Relaxed structures from a DFT study of Mg on Al's site at the threading edge (a-type) dislocation in AlN (P63mc)

They can include metastable forms and reference structures, such as a clean host or a free molecule. Learned potentials proposed many of the starting structures, and made any amorphous part.

The defect in the dipole's cell (Al339MgN340, charge -1), relaxed in r2SCAN:
680
Lattice="26.4386 0 -0.0002 1.6211 26.9622 -0.0001 0 0 9.9566" pbc="T T T"
Al 20.88 19.009 0.014
Al 18.078 19.31 0.001
Al 20.481 21.891 0.006
Al 17.039 22.091 0.006
N 8.972 9.057 1.824
N 22.17 16.247 1.837
N 23.445 19.142 1.834
N 18.007 19.244 1.834
N 18.937 0.207 1.9
N 22.216 0.203 1.898
N 15.642 0.33 1.901
N 25.503 0.281 1.897
N 2.384 0.435 1.897
N 12.309 0.534 1.902
N 5.708 0.594 1.9
N 9.007 0.648 1.902
N 20.58 2.836 1.897
N 17.335 2.9 1.898
N 23.825 2.86 1.896
N 0.656 2.955 1.897
N 14.047 3.047 1.902
N 3.971 3.115 1.899
N 7.335 3.307 1.903
N 10.692 3.271 1.904
N 19.013 5.519 1.894
N 22.196 5.493 1.893
N 25.39 5.545 1.894
N 15.81 5.625 1.9
N 2.176 5.669 1.899
N 12.539 5.825 1.908
N 5.471 5.883 1.908
N 8.972 6.246 1.933
N 20.658 8.189 1.884
N 23.725 8.199 1.884
N 17.61 8.274 1.885
N 26.776 8.303 1.884
N 14.618 8.446 1.883
N 3.329 8.492 1.881
N 11.739 8.715 1.862
N 6.194 8.776 1.857
N 19.201 10.944 1.876
N 22.185 10.887 1.874
N 25.168 10.966 1.875
N 16.257 11.12 1.879
N 1.671 11.158 1.878
N 4.574 11.399 1.873
N 13.353 11.353 1.875
N 7.475 11.629 1.86
N 10.467 11.611 1.861
N 20.705 13.6 1.862
N 23.652 13.617 1.862
N 17.788 13.789 1.873
N 26.565 13.826 1.873
N 14.876 14.014 1.877
N 3.038 14.056 1.876
N 11.958 14.231 1.874
N 5.971 14.252 1.872
N 8.967 14.312 1.871
N 19.31 16.429 1.863
N 25.032 16.477 1.86
N 1.496 16.719 1.874
N 16.395 16.669 1.877
N 4.447 16.898 1.877
N 13.467 16.881 1.878
N 7.452 16.989 1.878
N 10.473 16.984 1.878
N 20.845 19.125 1.853
N 26.286 19.367 1.867
N 2.828 19.53 1.878
N 15.072 19.524 1.883
N 5.883 19.637 1.882
N 12.04 19.638 1.883
N 8.966 19.676 1.883
N 20.701 21.902 1.858
N 24.006 21.861 1.895
N 16.939 22.116 1.867
N 27.345 22.064 1.891
N 4.164 22.218 1.89
N 13.764 22.237 1.895
N 7.378 22.307 1.891
N 10.572 22.316 1.892
N 22.23 24.52 1.904
N 18.88 24.555 1.906
N 25.529 24.566 1.898
N 2.418 24.732 1.895
N 15.517 24.798 1.902
N 5.718 24.882 1.895
N 12.239 24.924 1.898
N 8.984 24.958 1.896
Al 22.149 17.992 2.443
Al 22.226 20.733 2.362
Mg 18.734 21.087 2.396
Al 25.742 21.109 2.446
Al 18.945 2.009 2.476
Al 22.206 1.999 2.476
Al 15.669 2.132 2.477
Al 25.475 2.076 2.476
Al 2.342 2.227 2.477
Al 12.341 2.336 2.479
Al 5.68 2.399 2.477
Al 9.009 2.462 2.478
Al 20.597 4.631 2.478
Al 0.589 4.746 2.479
Al 17.389 4.695 2.48
Al 23.803 4.653 2.478
Al 14.142 4.841 2.483
Al 3.863 4.903 2.481
Al 7.237 5.104 2.497
Al 10.811 5.056 2.509
Al 19.105 7.315 2.482
Al 22.193 7.287 2.48
Al 25.284 7.339 2.482
Al 16.048 7.419 2.485
Al 1.907 7.46 2.484
Al 4.895 7.647 2.486
Al 13.055 7.598 2.487
Al 7.702 7.946 2.494
Al 10.212 7.904 2.491
Al 20.676 9.98 2.479
Al 23.697 9.99 2.479
Al 17.677 10.07 2.48
Al 26.696 10.099 2.48
Al 14.728 10.248 2.48
Al 3.205 10.291 2.479
Al 6.101 10.548 2.476
Al 11.825 10.5 2.476
Al 8.967 10.757 2.475
Al 19.198 12.73 2.475
Al 22.181 12.667 2.473
Al 25.16 12.752 2.475
Al 16.268 12.92 2.476
Al 1.649 12.957 2.476
Al 13.356 13.146 2.477
Al 4.562 13.187 2.477
Al 7.483 13.381 2.479
Al 10.446 13.366 2.48
Al 20.691 15.367 2.469
Al 23.655 15.386 2.467
Al 17.787 15.586 2.47
Al 26.55 15.62 2.47
Al 14.88 15.812 2.478
Al 3.022 15.85 2.475
Al 5.972 16.028 2.478
Al 11.949 16.011 2.479
Al 8.964 16.084 2.479
Al 19.364 18.228 2.457
Al 24.925 18.268 2.454
Al 1.384 18.514 2.471
Al 16.503 18.476 2.472
Al 4.383 18.685 2.475
Al 13.534 18.673 2.476
Al 7.435 18.772 2.476
Al 10.498 18.768 2.477
Al 2.582 21.304 2.465
Al 15.359 21.309 2.462
Al 5.795 21.421 2.471
Al 12.154 21.422 2.473
Al 8.978 21.461 2.473
Al 20.575 23.649 2.46
Al 23.882 23.653 2.459
Al 17.135 23.845 2.466
Al 27.231 23.846 2.467
Al 4.1 24.003 2.471
Al 13.855 24.025 2.47
Al 7.366 24.097 2.473
Al 10.606 24.106 2.474
Al 22.2 26.312 2.475
Al 18.892 26.371 2.47
Al 25.491 26.365 2.472
Al 2.375 26.522 2.473
Al 15.56 26.582 2.476
Al 5.696 26.676 2.474
Al 12.261 26.723 2.475
Al 8.988 26.757 2.474
N 10.246 7.819 4.347
N 7.672 7.851 4.345
N 8.965 10.727 4.333
N 20.68 15.333 4.344
N 23.67 15.349 4.342
N 22.162 17.913 4.301
N 19.384 18.194 4.344
N 24.938 18.227 4.335
N 18.945 2.033 4.388
N 22.206 2.017 4.387
N 25.477 2.101 4.386
N 15.663 2.162 4.39
N 2.344 2.256 4.387
N 5.683 2.427 4.392
N 12.332 2.365 4.395
N 9.007 2.487 4.394
N 20.599 4.645 4.382
N 17.392 4.709 4.385
N 23.802 4.667 4.382
N 0.585 4.763 4.383
N 3.857 4.924 4.388
N 14.143 4.862 4.39
N 7.243 5.131 4.396
N 10.781 5.096 4.397
N 19.11 7.312 4.374
N 22.193 7.287 4.373
N 25.279 7.337 4.373
N 16.061 7.409 4.373
N 1.891 7.45 4.371
N 4.861 7.62 4.365
N 13.084 7.573 4.368
N 20.675 9.968 4.367
N 23.7 9.978 4.366
N 17.671 10.053 4.368
N 26.702 10.082 4.367
N 14.722 10.226 4.369
N 3.209 10.269 4.367
N 6.105 10.518 4.356
N 11.821 10.471 4.36
N 22.182 12.648 4.357
N 19.186 12.706 4.36
N 25.175 12.727 4.359
N 1.665 12.933 4.365
N 16.254 12.897 4.367
N 13.343 13.125 4.367
N 4.575 13.164 4.364
N 10.437 13.344 4.356
N 7.489 13.36 4.355
N 17.778 15.561 4.359
N 26.565 15.593 4.358
N 3.034 15.83 4.366
N 14.875 15.797 4.369
N 5.979 16.013 4.365
N 11.941 15.995 4.366
N 8.963 16.072 4.365
N 1.384 18.497 4.365
N 16.522 18.475 4.375
N 4.383 18.678 4.371
N 13.537 18.662 4.373
N 7.435 18.769 4.372
N 10.498 18.764 4.373
N 22.283 20.724 4.422
N 25.734 21.112 4.388
N 2.575 21.315 4.383
N 15.369 21.313 4.393
N 5.792 21.432 4.381
N 12.159 21.431 4.383
N 8.979 21.471 4.381
N 20.517 23.682 4.395
N 23.872 23.677 4.387
N 17.147 23.89 4.392
N 27.231 23.873 4.384
N 4.101 24.029 4.384
N 13.851 24.049 4.386
N 7.367 24.118 4.384
N 10.604 24.126 4.384
N 22.191 26.326 4.394
N 18.884 26.415 4.388
N 25.491 26.389 4.388
N 2.378 26.553 4.386
N 15.555 26.611 4.392
N 5.699 26.706 4.387
N 12.256 26.749 4.39
N 8.988 26.782 4.388
N 18.682 21.106 4.536
Al 12.549 5.831 4.944
Al 5.455 5.89 4.94
Al 8.967 6.3 4.866
Al 8.97 8.998 4.945
Al 18.931 0.225 4.963
Al 22.207 0.212 4.964
Al 25.5 0.303 4.963
Al 15.635 0.354 4.962
Al 2.385 0.462 4.963
Al 12.311 0.549 4.963
Al 5.71 0.617 4.962
Al 9.009 0.664 4.962
Al 17.335 2.916 4.964
Al 20.58 2.851 4.964
Al 23.823 2.876 4.964
Al 0.654 2.976 4.963
Al 3.969 3.138 4.961
Al 14.047 3.069 4.962
Al 7.335 3.328 4.955
Al 10.692 3.296 4.956
Al 19.017 5.527 4.964
Al 22.196 5.502 4.964
Al 15.82 5.632 4.96
Al 25.384 5.554 4.962
Al 2.164 5.679 4.958
Al 20.658 8.188 4.966
Al 23.723 8.198 4.966
Al 17.613 8.268 4.967
Al 26.772 8.297 4.966
Al 14.625 8.432 4.968
Al 3.321 8.476 4.966
Al 6.199 8.738 4.958
Al 11.737 8.684 4.959
Al 19.194 10.934 4.967
Al 22.184 10.88 4.966
Al 25.173 10.954 4.966
Al 1.679 11.141 4.966
Al 16.249 11.106 4.967
Al 13.343 11.334 4.966
Al 4.585 11.377 4.965
Al 7.484 11.601 4.964
Al 10.456 11.583 4.964
Al 20.696 13.587 4.964
Al 23.658 13.6 4.963
Al 17.777 13.779 4.963
Al 26.575 13.807 4.962
Al 3.051 14.036 4.965
Al 14.868 14.004 4.966
Al 5.983 14.234 4.967
Al 11.947 14.214 4.967
Al 8.968 14.298 4.966
Al 22.168 16.216 4.953
Al 19.305 16.426 4.956
Al 25.031 16.454 4.955
Al 1.497 16.701 4.964
Al 16.411 16.68 4.963
Al 4.452 16.885 4.968
Al 13.47 16.871 4.969
Al 7.455 16.981 4.969
Al 10.476 16.977 4.969
Al 20.892 19.032 4.969
Al 23.411 19.062 4.962
Al 18.094 19.342 4.981
Al 26.25 19.343 4.964
Al 2.812 19.523 4.968
Al 15.109 19.519 4.967
Al 5.88 19.637 4.969
Al 12.057 19.636 4.97
Al 8.971 19.677 4.969
Al 20.363 21.898 5.033
Al 23.955 21.868 4.973
Al 17.07 22.082 4.976
Al 27.326 22.079 4.964
Al 4.157 22.233 4.965
Al 13.798 22.246 4.964
Al 7.38 22.32 4.966
Al 10.583 22.326 4.966
Al 22.193 24.499 4.964
Al 18.857 24.598 4.957
Al 25.516 24.579 4.962
Al 2.414 24.756 4.963
Al 15.531 24.795 4.962
Al 5.719 24.904 4.964
Al 12.246 24.937 4.964
Al 8.988 24.974 4.964
N 11.739 8.717 6.84
N 6.195 8.776 6.835
N 8.973 9.057 6.802
N 7.475 11.629 6.838
N 10.468 11.611 6.84
N 20.704 13.602 6.841
N 23.653 13.614 6.84
N 8.969 14.312 6.85
N 22.172 16.239 6.813
N 19.311 16.449 6.837
N 25.034 16.472 6.838
N 20.876 19.129 6.82
N 23.458 19.126 6.821
N 26.289 19.364 6.845
N 18.934 0.205 6.878
N 22.209 0.192 6.877
N 15.639 0.332 6.879
N 25.5 0.278 6.876
N 2.384 0.434 6.876
N 12.311 0.529 6.88
N 5.708 0.594 6.878
N 9.008 0.647 6.881
N 20.58 2.835 6.875
N 17.335 2.898 6.877
N 23.823 2.856 6.874
N 0.655 2.953 6.875
N 14.047 3.048 6.88
N 3.971 3.114 6.877
N 7.335 3.306 6.882
N 10.692 3.269 6.882
N 19.013 5.519 6.873
N 22.196 5.492 6.871
N 25.389 5.543 6.872
N 15.81 5.625 6.878
N 2.176 5.668 6.878
N 12.539 5.826 6.886
N 5.471 5.883 6.886
N 8.971 6.246 6.911
N 20.657 8.189 6.862
N 23.725 8.199 6.862
N 17.61 8.275 6.863
N 26.776 8.303 6.863
N 14.618 8.447 6.862
N 3.329 8.491 6.859
N 19.201 10.945 6.854
N 22.185 10.888 6.852
N 25.168 10.964 6.853
N 16.258 11.123 6.858
N 1.671 11.157 6.856
N 4.575 11.399 6.851
N 13.355 11.356 6.853
N 17.791 13.796 6.852
N 26.566 13.824 6.851
N 14.882 14.023 6.856
N 3.039 14.056 6.854
N 11.96 14.233 6.852
N 5.971 14.252 6.851
N 1.497 16.718 6.852
N 16.414 16.692 6.851
N 4.448 16.898 6.855
N 13.474 16.885 6.856
N 7.454 16.99 6.856
N 10.477 16.985 6.857
N 18.051 19.348 6.869
N 2.83 19.53 6.856
N 15.086 19.528 6.854
N 5.885 19.637 6.86
N 12.047 19.638 6.862
N 8.969 19.676 6.862
N 20.457 21.859 6.919
N 23.97 21.851 6.873
N 17.035 22.077 6.895
N 27.339 22.062 6.87
N 4.163 22.218 6.869
N 13.782 22.237 6.87
N 7.379 22.307 6.869
N 10.577 22.315 6.87
N 22.199 24.485 6.878
N 18.865 24.577 6.876
N 25.52 24.558 6.877
N 2.416 24.73 6.873
N 15.527 24.78 6.876
N 5.717 24.881 6.873
N 12.242 24.922 6.876
N 8.985 24.957 6.875
Al 22.207 20.676 7.341
Al 20.689 15.37 7.446
Al 23.657 15.381 7.445
Al 17.794 15.594 7.45
Al 26.552 15.618 7.449
Al 22.164 17.975 7.421
Al 19.398 18.24 7.438
Al 24.936 18.259 7.436
Al 1.387 18.514 7.449
Al 18.644 21.09 7.427
Al 25.732 21.103 7.42
Al 2.58 21.304 7.442
Al 15.359 21.302 7.446
Al 5.795 21.421 7.449
Al 23.869 23.644 7.438
Al 27.227 23.844 7.445
Al 4.099 24.003 7.449
Al 22.191 26.297 7.449
Al 25.487 26.36 7.45
Al 18.946 2.008 7.455
Al 22.203 1.992 7.454
Al 15.667 2.134 7.456
Al 25.474 2.074 7.454
Al 2.342 2.226 7.455
Al 12.342 2.333 7.457
Al 5.68 2.398 7.455
Al 9.009 2.462 7.456
Al 20.597 4.63 7.457
Al 0.588 4.745 7.457
Al 17.389 4.694 7.458
Al 23.802 4.651 7.457
Al 14.142 4.842 7.461
Al 3.863 4.903 7.46
Al 7.237 5.104 7.475
Al 10.812 5.055 7.487
Al 19.105 7.314 7.46
Al 22.192 7.287 7.459
Al 25.283 7.338 7.46
Al 16.048 7.42 7.463
Al 1.907 7.46 7.462
Al 4.895 7.647 7.464
Al 13.056 7.599 7.466
Al 7.703 7.946 7.473
Al 10.213 7.904 7.469
Al 20.676 9.98 7.457
Al 23.697 9.989 7.457
Al 17.677 10.071 7.459
Al 26.696 10.098 7.458
Al 14.729 10.25 7.458
Al 3.205 10.29 7.457
Al 6.102 10.548 7.454
Al 11.827 10.501 7.454
Al 8.967 10.758 7.453
Al 19.199 12.731 7.454
Al 22.181 12.668 7.451
Al 25.161 12.75 7.453
Al 16.271 12.924 7.455
Al 1.65 12.956 7.454
Al 4.563 13.187 7.455
Al 13.36 13.151 7.455
Al 7.484 13.381 7.458
Al 10.448 13.367 7.458
Al 14.892 15.823 7.454
Al 3.024 15.85 7.453
Al 5.973 16.028 7.457
Al 11.954 16.013 7.458
Al 8.966 16.085 7.458
Al 16.515 18.493 7.451
Al 4.384 18.685 7.453
Al 13.543 18.675 7.455
Al 7.437 18.772 7.455
Al 10.502 18.769 7.455
Al 12.161 21.423 7.45
Al 8.981 21.461 7.452
Al 20.519 23.661 7.45
Al 17.149 23.861 7.452
Al 13.856 24.024 7.452
Al 7.366 24.096 7.451
Al 10.607 24.106 7.452
Al 18.887 26.382 7.452
Al 2.373 26.52 7.451
Al 15.562 26.575 7.452
Al 5.695 26.676 7.452
Al 12.262 26.722 7.453
Al 8.988 26.757 7.453
N 1.891 7.45 9.35
N 4.861 7.62 9.343
N 13.084 7.573 9.346
N 10.246 7.819 9.325
N 7.672 7.851 9.324
N 20.674 9.968 9.345
N 23.7 9.978 9.344
N 17.671 10.053 9.346
N 26.702 10.082 9.345
N 14.722 10.226 9.347
N 3.209 10.269 9.346
N 6.104 10.518 9.334
N 11.82 10.471 9.338
N 8.965 10.727 9.311
N 22.182 12.648 9.335
N 19.185 12.706 9.338
N 25.175 12.727 9.338
N 1.664 12.933 9.344
N 16.253 12.896 9.344
N 13.342 13.125 9.344
N 4.575 13.164 9.342
N 10.437 13.344 9.334
N 7.489 13.36 9.333
N 20.679 15.333 9.321
N 23.669 15.349 9.321
N 17.776 15.56 9.336
N 26.564 15.594 9.336
N 3.034 15.83 9.344
N 14.874 15.796 9.344
N 5.979 16.013 9.343
N 11.941 15.994 9.344
N 8.963 16.072 9.343
N 22.159 17.912 9.281
N 19.386 18.184 9.308
N 24.936 18.227 9.316
N 1.383 18.497 9.343
N 16.507 18.466 9.333
N 4.383 18.678 9.35
N 18.945 2.033 9.366
N 22.206 2.018 9.364
N 25.477 2.102 9.363
N 15.663 2.161 9.368
N 2.344 2.256 9.365
N 5.683 2.427 9.37
N 12.333 2.364 9.372
N 9.007 2.487 9.372
N 20.599 4.645 9.36
N 17.392 4.709 9.363
N 23.802 4.667 9.36
N 0.585 4.763 9.361
N 3.857 4.924 9.366
N 14.143 4.862 9.369
N 7.243 5.131 9.375
N 10.781 5.096 9.375
N 19.11 7.312 9.352
N 22.193 7.287 9.352
N 25.279 7.337 9.351
N 16.061 7.409 9.351
N 13.535 18.661 9.35
N 7.435 18.769 9.351
N 10.497 18.764 9.351
N 22.267 20.728 9.366
N 18.679 21.1 9.396
N 25.734 21.112 9.36
N 2.575 21.315 9.36
N 15.357 21.305 9.355
N 5.792 21.432 9.359
N 12.158 21.431 9.359
N 8.978 21.471 9.358
N 20.522 23.7 9.365
N 23.873 23.68 9.364
N 17.15 23.898 9.363
N 27.231 23.873 9.361
N 4.101 24.029 9.362
N 13.852 24.048 9.365
N 7.367 24.118 9.362
N 10.604 24.126 9.363
N 22.193 26.328 9.366
N 18.885 26.414 9.371
N 25.492 26.391 9.365
N 2.378 26.553 9.364
N 15.555 26.61 9.367
N 5.699 26.706 9.366
N 12.256 26.749 9.368
N 8.988 26.782 9.366
Al 8.968 6.3 9.844
Al 18.933 0.224 9.942
Al 22.208 0.215 9.942
Al 25.501 0.304 9.941
Al 15.635 0.352 9.942
Al 2.385 0.462 9.941
Al 12.311 0.549 9.941
Al 5.71 0.617 9.94
Al 9.009 0.664 9.94
Al 17.335 2.915 9.942
Al 20.58 2.851 9.942
Al 23.823 2.876 9.942
Al 0.654 2.977 9.941
Al 3.969 3.139 9.939
Al 14.047 3.068 9.94
Al 7.335 3.328 9.933
Al 10.692 3.296 9.934
Al 19.017 5.527 9.942
Al 22.196 5.502 9.942
Al 15.82 5.632 9.938
Al 25.384 5.555 9.94
Al 2.164 5.679 9.936
Al 12.549 5.831 9.923
Al 5.455 5.89 9.918
Al 20.658 8.188 9.944
Al 23.723 8.198 9.944
Al 17.613 8.268 9.946
Al 26.772 8.297 9.944
Al 14.625 8.432 9.946
Al 3.321 8.476 9.945
Al 6.199 8.738 9.936
Al 11.737 8.684 9.937
Al 8.97 8.998 9.923
Al 19.194 10.934 9.945
Al 22.184 10.88 9.945
Al 25.173 10.954 9.945
Al 1.679 11.141 9.944
Al 16.249 11.106 9.945
Al 13.343 11.334 9.944
Al 4.585 11.377 9.943
Al 7.484 11.601 9.942
Al 10.456 11.583 9.942
Al 20.696 13.586 9.943
Al 23.658 13.6 9.942
Al 17.776 13.777 9.942
Al 26.575 13.807 9.941
Al 3.051 14.036 9.943
Al 14.867 14.003 9.944
Al 5.982 14.234 9.945
Al 11.947 14.214 9.945
Al 8.968 14.298 9.944
Al 22.167 16.215 9.935
Al 19.302 16.42 9.941
Al 25.03 16.454 9.935
Al 1.497 16.701 9.942
Al 16.407 16.677 9.947
Al 4.451 16.885 9.946
Al 13.47 16.87 9.947
Al 7.455 16.981 9.947
Al 10.476 16.977 9.947
Al 23.406 19.067 9.932
Al 26.249 19.344 9.943
Al 2.812 19.523 9.947
Al 5.879 19.637 9.947
Al 12.056 19.636 9.948
Al 8.971 19.677 9.947
Al 27.328 22.08 9.941
Al 4.157 22.233 9.943
Al 13.795 22.244 9.948
Al 7.38 22.32 9.944
Al 10.583 22.326 9.945
Al 22.198 24.509 9.948
Al 18.862 24.592 9.947
Al 25.519 24.582 9.941
Al 2.415 24.756 9.941
Al 15.532 24.797 9.949
Al 5.719 24.904 9.942
Al 12.246 24.937 9.943
Al 8.988 24.975 9.942
Al 15.107 19.516 9.953
Al 23.973 21.876 9.955
